Relaxed structures: P63/mmc AuSn(10-11) on F-43m InSb(100)

3 cells of AuSn(10-11) on 4 of InSb(100), with [01-1-1] along [01-1]; the film is strained by +0.4% and −3.0% in the plane and +2.0% along its normal. The learned potential PET-MAD placed the film on the substrate, for up to three pairs of terminations. DFT then relaxed up to 6 Å on each side of the interface, with the rest of the substrate held and the rest of the film rigid, and the same atoms of each slab alone.

The strained slab of P63/mmc AuSn(10-11) alone (24 Au and 24 Sn atoms), relaxed in r2SCAN+rVV10:
48
Lattice="0 9.2313 0 -9.2313 0 0 0 0 24" pbc="T T F"
Au -2.405 2.453 6.525
Au -5.483 5.53 6.525
Au -8.561 8.608 6.527
Sn -6.809 1.127 7.372
Sn -0.655 4.203 7.372
Sn -3.733 7.281 7.372
Au -4.119 0.741 7.866
Au -7.195 3.817 7.866
Au -1.042 6.894 7.866
Sn -1.355 0.427 7.987
Sn -4.431 3.505 7.985
Sn -7.509 6.581 7.986
Au -8.855 2.158 9.298
Au -2.701 5.234 9.298
Au -5.777 8.31 9.297
Sn -4.04 0.818 10.731
Sn -7.118 3.896 10.731
Sn -0.964 6.972 10.731
Au -1.212 0.567 10.932
Au -4.29 3.644 10.931
Au -7.368 6.722 10.932
Sn -7.61 0.324 11.075
Sn -1.457 3.4 11.077
Sn -4.535 6.477 11.077
Au -5.907 2.031 12.509
Au -8.984 5.108 12.509
Au -2.83 8.185 12.509
Sn -1.115 0.664 13.921
Sn -4.193 3.741 13.921
Sn -7.27 6.818 13.921
Au -7.529 0.405 14.118
Au -1.375 3.482 14.118
Au -4.452 6.559 14.118
Sn -4.731 0.127 14.287
Sn -7.808 3.204 14.287
Sn -1.654 6.281 14.287
Au -3.026 1.835 15.709
Au -6.103 4.912 15.709
Au -9.18 7.989 15.709
Au -4.797 0.037 17.129
Sn -7.461 0.453 17.087
Au -7.874 3.115 17.129
Sn -1.306 3.53 17.087
Au -1.72 6.192 17.129
Sn -4.383 6.607 17.087
Sn -5.008 2.921 17.47
Sn -8.085 5.998 17.47
Sn -1.931 9.075 17.47

The interface (24 Au, 28 In, 28 Sb and 24 Sn atoms), relaxed in r2SCAN+rVV10:
104
Lattice="0 9.2313 0 -9.2313 0 0 0 0 48" pbc="T T F"
Sb -9.226 2.305 6.62
Sb -4.61 6.92 6.62
In -9.227 0.554 8.728
In -9.225 4.045 8.732
In -4.611 5.17 8.728
In -4.609 8.661 8.732
Sb -6.917 0.003 10.257
Sb -2.305 0.004 10.258
Sb -6.92 4.62 10.258
Sb -2.301 4.619 10.257
In -6.903 2.314 11.917
In -2.329 2.313 11.915
In -6.944 6.929 11.915
In -2.288 6.929 11.917
Sb -4.616 2.308 13.539
Sb 0 2.308 13.539
Sb -4.616 6.923 13.539
Sb 0 6.923 13.539
In -4.616 0 15.171
In 0 0 15.171
In -4.616 4.616 15.171
In 0 4.616 15.171
Sb -6.923 0 16.802
Sb -2.308 0 16.802
Sb -6.923 4.616 16.802
Sb -2.308 4.616 16.802
In -6.923 2.308 18.434
In -2.308 2.308 18.434
In -6.923 6.923 18.434
In -2.308 6.923 18.434
Sb -4.616 2.308 20.066
Sb 0 2.308 20.066
Sb -4.616 6.923 20.066
Sb 0 6.923 20.066
In -4.616 0 21.698
In 0 0 21.698
In -4.616 4.616 21.698
In 0 4.616 21.698
Sb -6.923 0 23.33
Sb -2.308 0 23.33
Sb -6.923 4.616 23.33
Sb -2.308 4.616 23.33
In -2.264 2.325 24.931
In -7.01 2.294 24.952
In -6.914 6.946 24.957
In -2.286 6.894 25.026
Sb -4.621 2.265 26.443
Sb -0.033 2.235 26.652
Sb -4.652 6.871 26.658
Sb -9.172 6.96 26.659
In -4.799 0.028 28.19
In -4.673 4.478 28.21
In -8.457 4.571 28.206
In -0.833 9.068 28.498
Sb -7.417 0.931 29.219
Sb -1.957 4.348 29.356
Au -6.531 3.597 29.961
Au -2.975 0.36 30.091
Au -0.338 6.575 30.066
Sn -7.72 8.118 31.37
Sn -1.486 2.2 31.455
Sn -4.681 5.164 31.503
Sn -5.004 1.666 31.688
Au -4.817 8.061 31.71
Au -7.856 1.935 31.854
Sn -8.224 4.731 31.971
Sn -2.037 7.772 31.966
Au -1.82 5.04 32.05
Au -0.148 0.106 33.29
Au -3.433 3.237 33.319
Au -6.48 6.454 33.311
Sn -7.775 1.992 34.646
Sn -4.723 8.126 34.657
Sn -1.655 5.079 34.761
Au -4.97 1.671 34.916
Au -8.033 4.774 34.936
Au -1.917 7.94 34.931
Sn -2.122 1.47 35.109
Sn -5.254 4.511 35.13
Sn -8.344 7.552 35.208
Au -6.6 0.119 36.496
Au -0.446 3.196 36.496
Au -3.523 6.273 36.496
Sn -4.885 1.829 37.908
Sn -7.962 4.906 37.908
Sn -1.808 7.983 37.908
Au -2.068 1.57 38.105
Au -5.145 4.647 38.105
Au -8.222 7.724 38.105
Sn -8.501 1.292 38.274
Sn -2.347 4.369 38.274
Sn -5.424 7.446 38.274
Au -6.796 3 39.697
Au -0.642 6.077 39.697
Au -3.719 9.154 39.697
Au -8.567 1.202 41.117
Sn -1.999 1.618 41.075
Au -2.413 4.279 41.117
Sn -5.076 4.695 41.075
Au -5.49 7.357 41.117
Sn -8.153 7.772 41.075
Sn -5.701 1.009 41.457
Sn -8.778 4.086 41.457
Sn -2.624 7.163 41.457

The interface (24 Au, 28 In, 28 Sb and 24 Sn atoms), relaxed in r2SCAN+rVV10:
104
Lattice="0 9.2313 0 -9.2313 0 0 0 0 48" pbc="T T F"
In -6.904 2.287 7.386
Sb -4.215 2.307 7.363
Sb -0.364 2.307 7.362
Sb -8.83 6.923 7.363
Sb -4.979 6.922 7.362
In -2.288 6.902 7.386
In -9.229 4.613 9.056
In -4.61 4.614 9.058
In -9.226 9.23 9.058
In -4.613 9.229 9.056
Sb -6.919 0.013 10.715
Sb -6.92 4.602 10.713
Sb -2.303 4.629 10.715
Sb -2.304 9.218 10.713
In -6.923 2.308 12.329
In -2.308 2.308 12.329
In -6.923 6.923 12.329
In -2.308 6.923 12.329
Sb -4.616 2.308 13.96
Sb 0 2.308 13.96
Sb -4.616 6.923 13.96
Sb 0 6.923 13.96
In -4.616 0 15.592
In 0 0 15.592
In -4.616 4.616 15.592
In 0 4.616 15.592
Sb -6.923 0 17.224
Sb -2.308 0 17.224
Sb -6.923 4.616 17.224
Sb -2.308 4.616 17.224
In -6.923 2.308 18.856
In -2.308 2.308 18.856
In -6.923 6.923 18.856
In -2.308 6.923 18.856
Sb -4.616 2.308 20.488
Sb 0 2.308 20.488
Sb -4.616 6.923 20.488
Sb 0 6.923 20.488
In -4.616 0 22.12
In 0 0 22.12
In -4.616 4.616 22.12
In 0 4.616 22.12
Sb -6.942 4.631 23.739
Sb -2.3 4.592 23.722
Sb -2.325 0.017 23.762
Sb -6.904 9.167 23.754
In -6.971 2.289 25.31
In -2.388 6.894 25.33
In -2.357 2.328 25.409
In -6.987 6.884 25.466
Sb -0.017 2.125 27.008
Sb -4.668 2.71 27.019
Sb -0.145 7.123 27.017
Sb -4.598 6.626 27.091
In -5.176 0.069 27.802
In -8.453 4.632 28.098
Sn -0.146 9.225 29.234
Sn -3.455 3.173 29.773
Au -3.777 6.019 29.817
Sn -6.602 6.093 29.802
Au -6.732 9.022 30.029
Au -0.613 3.254 30.092
Sn -1.137 5.932 30.233
Sn -7.147 2.493 30.419
Sn -4.013 8.634 30.502
Au -2.048 1.111 31.184
Au -5.334 4.254 31.532
Au -8.417 7.347 31.57
Sn -0.609 2.875 32.894
Sn -3.66 6.019 32.913
Sn -6.685 9.091 32.902
Au -6.964 2.672 33.239
Au -0.846 5.747 33.153
Au -3.825 8.902 33.234
Sn -4.122 2.409 33.329
Sn -1.056 8.62 33.3
Sn -7.244 5.455 33.372
Au -8.586 1.054 34.737
Au -2.432 4.131 34.737
Au -5.509 7.208 34.737
Sn -6.856 2.783 36.09
Sn -0.701 5.86 36.09
Sn -3.779 8.937 36.09
Au -4.046 2.514 36.328
Au -7.123 5.591 36.328
Au -0.969 8.668 36.328
Sn -1.248 2.236 36.517
Sn -4.325 5.313 36.517
Sn -7.402 8.39 36.517
Au -5.69 0.878 37.898
Au -8.767 3.955 37.898
Au -2.612 7.032 37.898
Sn -3.93 2.626 39.207
Sn -7.007 5.703 39.207
Sn -0.853 8.78 39.207
Au -1.154 2.323 39.468
Au -4.231 5.4 39.468
Au -7.308 8.477 39.468
Sn -7.686 1.948 39.794
Sn -1.531 5.025 39.794
Sn -4.608 8.102 39.794
Au -2.886 0.596 40.729
Au -5.963 3.673 40.729
Au -9.04 6.75 40.729

The strained slab of P63/mmc AuSn(10-11) alone (24 Au and 24 Sn atoms), relaxed in r2SCAN+rVV10:
48
Lattice="0 9.2313 0 -9.2313 0 0 0 0 24" pbc="T T F"
Sn -0.241 0.1 6.471
Sn -3.319 3.178 6.471
Sn -6.396 6.254 6.471
Sn -7.042 2.502 6.949
Au -0.447 2.943 6.936
Sn -0.889 5.579 6.95
Au -3.524 6.02 6.936
Au -6.602 9.097 6.936
Sn -3.966 8.655 6.951
Au -2.267 1.169 8.205
Au -5.344 4.246 8.206
Au -8.42 7.323 8.206
Sn -0.586 2.87 9.721
Sn -3.662 5.947 9.721
Sn -6.739 9.024 9.721
Au -6.975 2.62 9.859
Au -0.821 5.697 9.86
Au -3.897 8.775 9.861
Sn -4.129 2.386 10.008
Sn -7.206 5.463 10.008
Sn -1.051 8.541 10.008
Au -8.602 1.023 11.485
Au -2.448 4.1 11.485
Au -5.525 7.177 11.485
Sn -6.872 2.752 12.838
Sn -0.717 5.829 12.838
Sn -3.794 8.906 12.838
Au -4.062 2.483 13.076
Au -7.139 5.56 13.076
Au -0.985 8.637 13.076
Sn -1.264 2.205 13.265
Sn -4.341 5.282 13.265
Sn -7.418 8.359 13.265
Au -5.706 0.847 14.646
Au -8.783 3.924 14.646
Au -2.628 7.001 14.646
Sn -3.946 2.595 15.955
Sn -7.023 5.672 15.955
Sn -0.869 8.749 15.955
Au -1.17 2.292 16.215
Au -4.247 5.369 16.215
Au -7.324 8.446 16.215
Sn -7.701 1.917 16.542
Sn -1.547 4.994 16.542
Sn -4.624 8.071 16.542
Au -2.902 0.565 17.477
Au -5.979 3.642 17.477
Au -9.056 6.719 17.477
